Relaxed structures from a DFT study of an interstitial O2 molecule in amorphous In-Ga-Zn oxide (In:Ga:Zn = 2:1:3)

They can include metastable forms and reference structures, such as a clean host or a free molecule. Learned potentials proposed many of the starting structures, and made any amorphous part.

A periodic cell (Ga12In24O92Zn36, net moment 2 μB), relaxed in r2SCAN:
164
Lattice="12.6329 0 0 0 12.6329 0 0 0 12.6329" pbc="T T T"
Ga 8.969 4.445 0.133
Zn 8.558 9.402 0.093
In 6.452 12.008 0.067
O 3.451 2.078 0.401
In 1.804 8.444 0.41
Zn 1.5 1.75 0.494
Ga 0.719 5.082 0.533
Zn 4.164 5.673 0.457
Zn 11.014 7.083 0.456
Zn 11.475 9.919 0.476
O 1.647 10.822 0.638
O 8.468 11.24 0.702
O 2.264 6.152 0.843
Zn 10.822 0.603 0.858
O 12.167 1.953 0.875
O 5.444 7.121 0.879
O 5.606 10.29 1.048
O 6.271 1.059 1.278
O 12.501 8.445 1.286
Zn 3.58 10.869 1.28
O 5.025 4.197 1.551
In 7.387 6.675 1.701
O 11.24 11.488 1.669
O 9.486 3.78 1.769
In 7.949 2.23 1.868
O 7.902 8.655 1.861
O 2.955 9.02 2.085
Zn 0.607 11.682 2.131
Zn 3.75 2.687 2.206
O 10.649 6.315 2.188
O 0.395 4.406 2.251
Ga 9.306 11.602 2.326
O 1.531 0.8 2.379
O 9.456 0.857 2.362
Zn 4.532 8.016 2.391
Ga 6.712 9.894 2.497
Zn 0.412 2.404 2.783
Zn 2.172 5.638 2.85
Zn 11.772 7.648 2.994
Zn 5.743 0.155 3.133
O 7.288 11.515 3.131
O 3.989 11.65 3.058
In 11.009 4.519 3.24
O 6.926 5.4 3.192
Ga 5.077 4.886 3.349
O 4.081 6.459 3.362
O 3.186 4.069 3.508
Zn 1.575 8.932 3.52
O 4.623 1.663 3.58
O 1.035 7.054 3.623
O 5.572 9.1 3.752
O 0.902 10.697 3.765
O 7.565 2.371 3.897
O 11.54 2.385 4.002
O 9.741 11.037 4.005
In 2.863 0.631 4.098
O 8.555 7.526 4.247
O 9.114 6.437 4.299
In 9.588 1.812 4.431
O 11.313 8.646 4.488
O 1.606 2.317 4.657
In 4.007 10.361 4.71
In 11.691 10.699 4.741
O 9.625 3.985 4.96
In 7.602 4.287 4.97
O 5.495 4.33 5.084
O 11.984 5.252 5.071
Zn 3.779 7.026 5.166
O 2.762 8.727 5.218
In 7.976 11.548 5.196
Zn 5.742 2.031 5.345
Ga 0.744 6.356 5.32
Ga 2.759 3.683 5.365
O 6.085 12.575 5.368
Zn 6.385 8.67 5.569
Zn 9.715 8.85 5.556
O 2.491 5.624 5.711
O 7.98 9.584 5.842
O 3.174 12.014 5.791
O 9.235 0.427 5.9
In 0.058 1.809 5.889
O 12.289 12.4 5.902
O 3.946 2.425 6.086
O 5.31 7.258 6.325
O 5.053 9.94 6.539
O 7.206 2.555 6.667
In 10.614 4.98 6.657
Zn 5.552 5.383 6.739
O 10.868 10.095 6.696
O 10.075 7.095 6.795
O 0.581 7.461 6.755
Zn 1.459 11.898 6.822
O 7.54 5.474 6.895
Ga 2.005 8.623 6.948
O 11.618 3.072 7.03
In 5.11 11.929 7.149
O 1.9 3.792 7.325
Zn 11.545 8.331 7.374
Zn 10.986 11.913 7.409
Zn 8.197 0.949 7.51
O 1.33 10.161 7.515
O 1.436 1.039 7.598
Zn 8.438 7.103 7.774
Zn 2.69 5.55 7.879
In 3.232 2.18 7.963
O 4.535 4.67 8.234
O 3.074 7.705 8.158
In 5.079 8.397 8.19
O 7.009 12.074 8.156
In 7.497 3.818 8.303
O 9.564 4.015 8.338
Zn 0.317 3.808 8.396
O 9.896 0.52 8.539
Zn 10.554 2.302 8.485
O 7.164 8.315 8.613
O 4.599 0.613 8.678
O 11.891 5.394 8.829
O 12.215 11.894 9.051
O 11.946 8.49 9.286
Zn 0.454 10.111 9.271
Zn 0.699 0.874 9.415
O 7.646 1.996 9.417
O 5.048 10.173 9.391
In 7.317 10.319 9.542
Ga 6.306 0.67 9.624
O 12.176 2.465 9.665
O 9.31 6.918 9.728
Zn 10.182 5.19 9.802
O 2.131 5.69 9.805
O 2.667 2.391 9.906
Ga 5.079 5.215 9.899
O 9.371 10.322 9.864
O 6.918 5.003 9.952
In 0.214 6.698 10.128
O 5.051 7.061 10.071
Zn 10.242 8.645 10.237
O 2.073 10.884 10.237
Zn 3.079 7.492 10.308
In 10.483 12.006 10.316
In 7.399 6.995 10.574
Ga 3.79 10.429 10.711
Zn 2.469 4.058 10.808
O 7.086 12.036 10.782
O 5.446 1.586 11.027
Zn 8.671 2.137 11.026
In 3.477 0.934 11.144
O 1.377 8.097 11.066
O 9.977 3.896 11.302
O 1.318 0.643 11.437
O 7.174 8.909 11.41
O 4.366 4.527 11.469
O 10.19 1.048 11.625
In 11.764 2.783 11.644
O 11.922 10.984 11.56
Ga 1.041 11.471 11.664
O 3.708 8.908 11.784
O 12.115 5.882 12.035
O 4.215 11.765 11.97
O 1.102 3.618 12.112
O 10.231 8.609 12.234
Zn 5.511 8.72 12.358
O 7.649 3.067 12.528
O 8.222 6.096 12.533
In 5.49 2.91 12.552

A periodic cell (Ga12In24O92Zn36, net moment 2 μB), relaxed in HSE06:
164
Lattice="12.6329 0 0 0 12.6329 0 0 0 12.6329" pbc="T T T"
Ga 8.962 4.441 0.13
Zn 8.548 9.375 0.11
In 6.46 12.001 0.08
O 3.454 2.09 0.404
In 1.799 8.444 0.414
Zn 1.496 1.749 0.481
Ga 0.72 5.07 0.539
Zn 4.153 5.657 0.457
Zn 11.043 7.092 0.474
Zn 11.481 9.922 0.461
O 1.642 10.826 0.639
O 8.451 11.216 0.721
Zn 10.819 0.61 0.829
O 12.164 1.958 0.847
O 2.26 6.133 0.857
O 5.41 7.122 0.882
O 5.603 10.297 1.043
O 6.28 1.057 1.271
O 12.509 8.454 1.289
Zn 3.576 10.861 1.279
O 5.031 4.188 1.55
O 11.233 11.499 1.643
In 7.332 6.653 1.674
O 9.483 3.778 1.759
In 7.95 2.233 1.859
O 7.852 8.624 1.854
O 2.939 9.011 2.076
Zn 0.598 11.677 2.134
Zn 3.769 2.689 2.215
O 0.388 4.392 2.25
O 10.665 6.307 2.197
O 9.454 0.867 2.334
Ga 9.324 11.614 2.311
O 1.521 0.81 2.377
Zn 4.517 8.019 2.407
Ga 6.705 9.896 2.492
Zn 0.393 2.397 2.782
Zn 2.176 5.639 2.859
Zn 11.776 7.649 3.008
Zn 5.736 0.151 3.131
O 7.279 11.51 3.132
O 3.977 11.643 3.062
In 11.008 4.523 3.23
O 6.935 5.378 3.175
Ga 5.085 4.888 3.351
O 4.092 6.457 3.378
O 3.19 4.069 3.516
Zn 1.577 8.937 3.528
O 4.61 1.648 3.592
O 1.039 7.054 3.64
O 5.555 9.121 3.75
O 0.87 10.692 3.767
O 7.581 2.36 3.879
O 11.531 2.391 4.009
O 9.76 11.097 3.996
In 2.851 0.623 4.081
O 8.437 7.467 4.186
O 9.108 6.493 4.33
In 9.591 1.806 4.407
O 11.266 8.662 4.472
O 1.614 2.303 4.675
In 4.007 10.376 4.721
In 11.676 10.688 4.754
O 9.614 3.999 4.936
In 7.591 4.241 4.973
O 5.504 4.337 5.079
O 11.969 5.269 5.07
Zn 3.774 7.028 5.179
O 2.772 8.742 5.221
In 7.989 11.553 5.168
Ga 0.744 6.35 5.328
Zn 5.727 2.013 5.368
Ga 2.764 3.678 5.37
O 6.096 12.571 5.382
Zn 6.366 8.703 5.573
Zn 9.728 8.85 5.63
O 2.485 5.617 5.715
O 7.983 9.594 5.788
O 3.169 12.028 5.77
O 9.209 0.447 5.876
In 0.061 1.806 5.89
O 12.288 12.407 5.892
O 3.956 2.451 6.113
O 5.311 7.275 6.336
O 5.038 9.958 6.549
In 10.598 4.967 6.632
O 7.212 2.569 6.661
Zn 5.572 5.398 6.731
O 0.599 7.469 6.749
O 10.907 10.092 6.721
O 10.077 7.086 6.811
Zn 1.462 11.895 6.802
O 7.553 5.459 6.89
O 11.629 3.079 7.015
Ga 2.019 8.63 6.951
In 5.138 11.929 7.152
O 1.907 3.784 7.332
Zn 11.567 8.31 7.399
Zn 11.017 11.913 7.415
Zn 8.2 0.936 7.507
O 1.347 10.164 7.518
O 1.429 1.031 7.599
Zn 8.434 7.08 7.794
Zn 2.707 5.536 7.888
In 3.213 2.152 7.958
O 4.55 4.705 8.231
O 3.089 7.726 8.163
In 5.088 8.405 8.2
O 7.014 12.071 8.177
In 7.514 3.813 8.298
O 9.575 4.019 8.322
Zn 0.313 3.819 8.389
O 9.911 0.524 8.524
Zn 10.575 2.304 8.477
O 7.166 8.331 8.61
O 4.614 0.615 8.652
O 11.905 5.4 8.86
O 12.219 11.899 9.062
O 11.955 8.479 9.312
Zn 0.458 10.114 9.264
Zn 0.705 0.875 9.422
O 7.644 1.995 9.409
O 5.058 10.166 9.405
Ga 6.302 0.671 9.627
In 7.315 10.322 9.562
O 12.182 2.467 9.668
O 9.298 6.92 9.737
Zn 10.184 5.194 9.793
O 2.138 5.688 9.807
O 2.688 2.378 9.903
O 6.928 5.012 9.924
Ga 5.092 5.222 9.895
O 9.363 10.335 9.884
O 5.069 7.063 10.079
In 0.228 6.688 10.152
Zn 10.242 8.652 10.25
O 2.073 10.867 10.245
Zn 3.087 7.497 10.303
In 10.491 12.007 10.303
In 7.395 6.995 10.568
Ga 3.793 10.437 10.712
Zn 2.482 4.048 10.802
O 7.059 12.035 10.795
O 5.44 1.604 11.016
Zn 8.665 2.138 11.026
O 1.39 8.069 11.091
In 3.486 0.945 11.165
O 9.979 3.899 11.307
O 1.341 0.633 11.435
O 7.171 8.892 11.411
O 4.383 4.527 11.462
O 10.188 1.044 11.597
In 11.762 2.795 11.633
O 11.929 10.995 11.552
Ga 1.048 11.467 11.662
O 3.707 8.92 11.78
O 12.126 5.882 12.046
O 4.213 11.776 11.962
O 1.097 3.622 12.101
O 10.23 8.605 12.248
Zn 5.505 8.718 12.358
In 5.49 2.912 12.547
O 7.644 3.062 12.53
O 8.182 6.072 12.53

A periodic cell (Ga12In24O92Zn36, charge -1, net moment 1 μB), relaxed in r2SCAN:
164
Lattice="12.6329 0 0 0 12.6329 0 0 0 12.6329" pbc="T T T"
Ga 8.981 4.433 0.095
Zn 8.552 9.438 0.078
In 6.474 12.012 0.096
O 3.453 2.043 0.426
Zn 4.231 5.714 0.409
Zn 10.998 7.078 0.378
In 1.833 8.428 0.417
Zn 11.469 9.923 0.449
Zn 1.505 1.732 0.524
Ga 0.73 5.085 0.521
O 1.652 10.792 0.651
O 8.502 11.291 0.659
O 2.273 6.144 0.829
O 5.49 7.091 0.847
Zn 10.806 0.634 0.874
O 12.173 1.963 0.886
O 5.656 10.272 1.055
O 12.483 8.399 1.223
O 6.294 1.085 1.292
Zn 3.613 10.829 1.279
O 4.972 4.171 1.523
O 11.246 11.5 1.624
O 9.55 3.799 1.739
In 7.933 2.319 1.921
O 8.011 8.707 1.872
In 8.196 6.659 2.029
O 3.002 8.982 2.088
Zn 0.587 11.668 2.13
Zn 3.74 2.71 2.231
O 0.297 4.446 2.225
O 10.43 6.43 2.187
Zn 4.64 7.989 2.327
Ga 9.293 11.631 2.311
O 1.497 0.79 2.393
O 9.439 0.895 2.364
Ga 6.751 9.859 2.515
Zn 0.386 2.424 2.791
Zn 2.253 5.691 2.826
O 7.117 5.155 2.926
Zn 11.785 7.698 2.93
O 7.317 11.509 3.109
O 4.008 11.63 3.052
Zn 5.762 0.147 3.153
In 10.993 4.573 3.241
Ga 5.242 4.952 3.221
O 4.169 6.458 3.351
O 3.139 4.089 3.478
Zn 1.63 8.939 3.526
O 4.624 1.654 3.588
O 1.049 7.062 3.572
O 5.603 9.08 3.76
O 0.886 10.674 3.755
O 7.582 2.411 3.958
O 11.533 2.419 4.032
O 9.781 11.06 3.967
In 2.864 0.601 4.068
O 8.626 7.259 4.192
In 9.588 1.848 4.452
O 11.352 8.606 4.477
O 1.63 2.3 4.658
In 4.069 10.338 4.712
In 11.684 10.662 4.767
O 9.627 4.114 4.935
In 7.623 4.438 4.949
O 5.541 4.428 4.995
O 11.995 5.285 5.048
O 7.623 6.888 4.989
Zn 3.814 7.01 5.147
O 2.789 8.718 5.218
In 8.031 11.522 5.186
Zn 5.797 2.058 5.329
Ga 2.777 3.705 5.317
Ga 0.756 6.388 5.282
O 6.128 12.568 5.344
Zn 9.668 8.664 5.414
Zn 6.445 8.591 5.589
O 2.488 5.639 5.692
O 8.025 9.581 5.808
O 3.208 12.008 5.771
O 9.262 0.432 5.894
In 0.084 1.802 5.896
O 12.324 12.394 5.893
O 4.015 2.537 6.087
O 5.261 7.232 6.392
O 5.093 9.929 6.545
O 7.196 2.514 6.722
In 10.65 4.998 6.668
Zn 5.519 5.342 6.745
O 0.574 7.486 6.724
O 10.875 10.102 6.684
O 10.06 7.071 6.798
Zn 1.493 11.901 6.808
Ga 2.017 8.618 6.945
O 11.631 3.077 7.015
O 7.487 5.414 7.025
In 5.15 11.928 7.125
O 1.912 3.81 7.328
Zn 11.519 8.358 7.333
Zn 11.012 11.905 7.4
Zn 8.208 0.93 7.503
O 1.381 10.17 7.522
O 1.483 1.05 7.574
Zn 8.41 7.081 7.777
In 3.275 2.216 7.948
Zn 2.701 5.56 7.881
O 3.056 7.695 8.177
In 5.082 8.388 8.209
O 7.029 12.063 8.165
O 9.577 3.998 8.335
O 4.537 4.629 8.27
Zn 0.335 3.812 8.393
In 7.505 3.776 8.359
O 9.917 0.517 8.531
Zn 10.573 2.297 8.478
O 4.63 0.631 8.636
O 7.17 8.311 8.623
O 11.895 5.397 8.806
O 12.257 11.921 9.039
O 11.96 8.495 9.257
Zn 0.473 10.124 9.261
Zn 0.757 0.895 9.404
O 5.054 10.172 9.394
O 7.663 1.97 9.463
In 7.325 10.305 9.543
Ga 6.306 0.657 9.626
O 12.199 2.466 9.656
O 9.327 6.911 9.737
Zn 10.189 5.179 9.791
O 2.115 5.671 9.808
O 2.641 2.346 9.894
Ga 5.106 5.211 9.917
O 9.386 10.336 9.854
O 6.943 4.991 10.037
In 0.218 6.706 10.105
O 5.044 7.051 10.078
Zn 10.252 8.654 10.206
O 2.102 10.892 10.243
Zn 3.086 7.48 10.32
In 10.523 12.003 10.301
In 7.455 6.971 10.67
Ga 3.816 10.424 10.726
Zn 2.478 4.032 10.794
O 7.057 12.019 10.791
O 5.427 1.593 11.012
Zn 8.696 2.106 11.055
O 1.384 8.083 11.074
In 3.469 0.923 11.171
O 9.991 3.86 11.276
O 7.189 8.917 11.396
O 1.312 0.63 11.468
O 4.356 4.5 11.459
O 11.957 10.934 11.51
O 10.229 1.035 11.62
In 11.79 2.772 11.64
Ga 1.062 11.451 11.673
O 3.724 8.91 11.795
O 12.107 5.861 12.018
O 4.223 11.759 11.998
O 1.119 3.611 12.119
O 10.223 8.633 12.206
Zn 5.541 8.661 12.378
O 7.663 3.067 12.54
In 5.493 2.893 12.559
O 8.398 6.148 12.593

A periodic cell (Ga12In24O92Zn36, charge -1, net moment 1 μB), relaxed in HSE06:
164
Lattice="12.6329 0 0 0 12.6329 0 0 0 12.6329" pbc="T T T"
Ga 8.977 4.432 0.101
Zn 8.54 9.433 0.08
In 6.472 12.012 0.096
O 3.463 2.075 0.44
Zn 4.213 5.704 0.415
Zn 11.036 7.1 0.378
In 1.829 8.425 0.416
Zn 11.476 9.931 0.441
Zn 1.508 1.733 0.507
Ga 0.717 5.07 0.524
O 1.645 10.796 0.649
O 8.483 11.284 0.672
Zn 10.802 0.618 0.839
O 12.174 1.94 0.847
O 2.254 6.125 0.839
O 5.443 7.096 0.857
O 5.654 10.279 1.046
O 12.489 8.406 1.227
O 6.304 1.079 1.288
Zn 3.608 10.816 1.274
O 4.989 4.177 1.556
O 11.233 11.499 1.623
O 9.556 3.787 1.732
In 7.949 2.304 1.904
O 7.993 8.703 1.873
In 8.269 6.681 2.034
O 2.978 8.972 2.081
Zn 0.58 11.671 2.13
O 0.235 4.419 2.2
O 10.447 6.427 2.183
O 9.442 0.892 2.345
Zn 3.741 2.753 2.272
Zn 4.617 7.993 2.345
Ga 9.299 11.632 2.305
O 1.492 0.803 2.383
Ga 6.742 9.865 2.507
Zn 0.37 2.415 2.788
Zn 2.263 5.705 2.83
O 7.203 5.181 2.92
Zn 11.797 7.69 2.942
Zn 5.749 0.15 3.145
O 7.306 11.507 3.112
O 3.999 11.616 3.056
In 10.984 4.565 3.238
Ga 5.364 5.027 3.185
O 4.185 6.434 3.358
O 2.989 4.06 3.485
Zn 1.628 8.951 3.54
O 4.6 1.642 3.602
O 1.053 7.065 3.589
O 5.593 9.095 3.755
O 0.859 10.68 3.757
O 7.604 2.408 3.927
In 2.85 0.58 4.048
O 11.53 2.399 4.043
O 9.781 11.086 3.966
O 8.633 7.269 4.217
In 9.591 1.83 4.425
O 11.331 8.624 4.461
O 1.635 2.225 4.718
In 4.077 10.347 4.726
In 11.669 10.659 4.769
O 9.635 4.106 4.923
O 5.566 4.447 4.944
In 7.636 4.382 4.971
O 11.985 5.295 5.042
O 7.627 6.898 4.957
Zn 3.811 7.001 5.154
O 2.801 8.727 5.216
In 8.025 11.531 5.167
Zn 5.774 2.051 5.339
Ga 2.749 3.687 5.324
Ga 0.761 6.377 5.291
O 6.13 12.574 5.357
Zn 9.671 8.684 5.45
Zn 6.441 8.612 5.591
O 2.485 5.637 5.712
O 8.018 9.607 5.799
O 3.207 12.011 5.756
O 9.234 0.444 5.869
In 0.064 1.778 5.906
O 12.309 12.382 5.903
O 4.035 2.598 6.121
O 5.262 7.245 6.394
In 10.644 4.988 6.649
O 5.083 9.945 6.553
O 7.212 2.549 6.694
Zn 5.535 5.349 6.718
O 0.588 7.49 6.716
O 10.876 10.079 6.684
O 10.064 7.055 6.813
Zn 1.497 11.892 6.789
Ga 2.029 8.619 6.943
O 11.638 3.078 7.008
O 7.497 5.404 7.012
In 5.172 11.927 7.13
O 1.909 3.792 7.328
Zn 11.533 8.333 7.346
Zn 11.015 11.881 7.408
Zn 8.203 0.93 7.493
O 1.375 10.163 7.51
O 1.475 1.027 7.595
Zn 8.408 7.065 7.792
In 3.25 2.184 7.937
Zn 2.721 5.537 7.885
O 3.07 7.723 8.184
In 5.091 8.389 8.215
O 7.03 12.066 8.178
In 7.516 3.783 8.35
O 9.584 4 8.324
O 4.558 4.678 8.266
Zn 0.329 3.808 8.391
O 9.92 0.518 8.515
Zn 10.585 2.297 8.474
O 4.644 0.636 8.615
O 7.17 8.329 8.613
O 11.907 5.394 8.83
O 12.239 11.904 9.048
Zn 0.475 10.116 9.248
O 11.964 8.48 9.275
Zn 0.748 0.872 9.415
O 7.651 1.979 9.448
O 5.057 10.164 9.402
Ga 6.302 0.659 9.629
In 7.319 10.304 9.55
O 12.201 2.454 9.663
O 9.319 6.912 9.745
Zn 10.192 5.18 9.784
O 2.123 5.67 9.802
O 2.689 2.354 9.893
Ga 5.119 5.226 9.918
O 9.373 10.346 9.871
O 6.953 5.005 10.018
In 0.233 6.694 10.115
O 5.057 7.06 10.092
Zn 10.25 8.661 10.212
O 2.09 10.864 10.246
Zn 3.091 7.49 10.309
In 10.513 12.006 10.292
In 7.465 6.964 10.682
Ga 3.813 10.433 10.722
Zn 2.492 4.033 10.796
O 7.031 12.01 10.794
O 5.442 1.593 11.031
Zn 8.678 2.12 11.05
O 1.39 8.054 11.094
In 3.487 0.949 11.193
O 9.99 3.862 11.284
O 7.185 8.897 11.396
O 1.349 0.622 11.453
O 4.38 4.504 11.463
O 11.954 10.978 11.526
O 10.207 1.031 11.595
In 11.78 2.773 11.633
Ga 1.069 11.451 11.669
O 3.716 8.927 11.793
O 12.113 5.865 12.017
O 4.212 11.771 11.986
O 1.107 3.613 12.105
O 10.222 8.641 12.215
Zn 5.529 8.649 12.372
O 7.652 3.074 12.548
In 5.487 2.896 12.575
O 8.391 6.141 12.604

A periodic cell (Ga12In24O92Zn36, charge -2), relaxed in r2SCAN:
164
Lattice="12.6329 0 0 0 12.6329 0 0 0 12.6329" pbc="T T T"
O 8.292 6.191 0.012
Zn 8.553 9.437 0.144
Ga 8.991 4.519 0.204
In 6.473 12.096 0.177
O 3.417 2.015 0.442
Zn 4.168 5.76 0.43
In 1.808 8.488 0.426
Zn 1.48 1.752 0.536
Zn 10.984 7.112 0.461
Zn 11.442 9.988 0.512
Ga 0.724 5.125 0.56
O 1.638 10.873 0.702
O 8.489 11.31 0.675
O 12.177 2.016 0.927
O 2.259 6.21 0.868
Zn 10.741 0.76 0.953
O 5.509 7.115 0.959
O 5.619 10.336 1.077
O 12.5 8.501 1.254
Zn 3.583 10.913 1.345
O 6.269 1.181 1.352
O 4.749 4.19 1.502
O 11.217 11.601 1.641
O 9.602 3.791 1.782
In 7.499 6.677 1.942
O 7.917 8.704 1.889
In 7.83 2.52 2.052
O 2.974 9.037 2.097
O 10.742 6.343 2.208
Zn 0.546 11.713 2.199
Zn 3.677 2.637 2.252
O 0.44 4.434 2.288
Ga 9.256 11.704 2.327
O 9.345 0.971 2.394
Zn 4.546 8.025 2.43
O 1.518 0.823 2.454
Ga 6.716 9.911 2.527
O 6.994 4.75 2.668
Zn 0.403 2.431 2.841
Zn 2.218 5.65 2.874
Zn 11.898 7.695 2.952
O 7.33 11.543 3.104
O 3.986 11.702 3.108
Zn 5.793 0.183 3.277
In 11.037 4.566 3.275
Ga 5.089 4.804 3.274
O 4.181 6.434 3.399
O 3.184 4.071 3.579
O 1.124 7.104 3.645
Zn 1.682 9.015 3.593
O 4.657 1.707 3.658
O 5.532 9.171 3.758
O 0.77 10.663 3.794
O 9.762 11.04 3.945
O 8.588 6.733 4.005
O 7.546 2.416 4.108
O 11.516 2.371 4.057
In 2.881 0.654 4.157
O 7.076 6.917 4.192
In 9.542 1.815 4.495
O 11.302 8.526 4.51
O 1.603 2.333 4.719
In 7.724 4.745 4.751
In 4.21 10.469 4.83
In 11.592 10.591 4.842
O 9.64 4.054 4.96
O 5.651 4.416 5.019
O 12.039 5.251 5.11
Zn 9.531 8.179 5.089
Zn 3.783 7.055 5.178
In 8.047 11.334 5.214
Zn 5.814 2.328 5.346
Ga 0.738 6.433 5.335
O 2.842 8.81 5.258
O 6.048 12.178 5.331
Ga 2.702 3.736 5.429
Zn 6.465 8.386 5.435
O 8.076 9.319 5.668
O 2.475 5.681 5.751
O 9.175 0.35 5.899
In 0.033 1.785 5.91
O 3.191 12.067 5.854
O 12.302 12.387 5.927
O 3.991 2.578 6.125
O 5.25 7.217 6.42
In 10.632 4.959 6.685
Zn 5.573 5.344 6.746
O 0.558 7.572 6.737
O 5.088 9.912 6.682
O 10.046 7.023 6.775
O 10.864 10.153 6.768
Zn 1.463 11.921 6.84
O 6.997 2.317 6.933
O 7.556 5.433 6.919
Ga 2.031 8.674 6.968
O 11.616 3.059 7.064
In 5.167 11.913 7.246
Zn 11.438 8.39 7.304
O 1.911 3.83 7.364
Zn 8.201 0.863 7.538
Zn 11.032 11.922 7.468
O 1.458 1.075 7.621
O 1.408 10.21 7.598
Zn 8.424 7.117 7.791
Zn 2.712 5.6 7.907
In 3.272 2.201 7.98
O 3.057 7.723 8.197
In 5.101 8.407 8.223
In 7.496 3.768 8.318
O 4.541 4.677 8.262
O 7.032 12.046 8.261
Zn 0.325 3.821 8.419
O 9.562 4.005 8.371
Zn 10.549 2.307 8.541
O 9.908 0.525 8.564
O 4.616 0.628 8.732
O 7.187 8.31 8.686
O 11.887 5.405 8.835
O 12.245 11.944 9.11
O 11.928 8.508 9.255
Zn 0.456 10.129 9.305
Zn 0.732 0.922 9.446
O 5.062 10.165 9.487
O 7.689 2.018 9.556
Ga 6.332 0.716 9.692
O 12.179 2.499 9.702
In 7.301 10.324 9.656
Zn 10.178 5.199 9.821
O 2.105 5.705 9.824
O 9.342 6.94 9.762
O 2.65 2.393 9.921
Ga 5.111 5.241 9.912
O 9.365 10.368 9.943
O 6.949 5.037 9.96
In 0.202 6.738 10.124
O 5.04 7.078 10.108
Zn 3.079 7.513 10.323
Zn 10.261 8.69 10.259
O 2.093 10.899 10.305
In 10.5 12.045 10.37
In 7.449 7.002 10.653
Zn 2.475 4.074 10.817
Ga 3.806 10.438 10.794
O 7.036 12.063 10.869
O 5.417 1.65 11.055
O 1.38 8.131 11.069
In 3.468 0.937 11.172
Zn 8.673 2.205 11.16
O 9.984 3.948 11.358
O 1.294 0.666 11.472
O 4.361 4.56 11.465
O 7.175 8.918 11.461
O 11.942 10.951 11.549
O 10.218 1.104 11.665
In 11.773 2.834 11.684
Ga 1.041 11.492 11.712
O 3.721 8.905 11.854
O 12.124 5.92 12.049
O 4.204 11.795 12.036
O 1.113 3.658 12.14
O 10.226 8.655 12.257
Zn 5.533 8.72 12.449
In 5.47 2.939 12.604
O 7.637 3.172 12.609
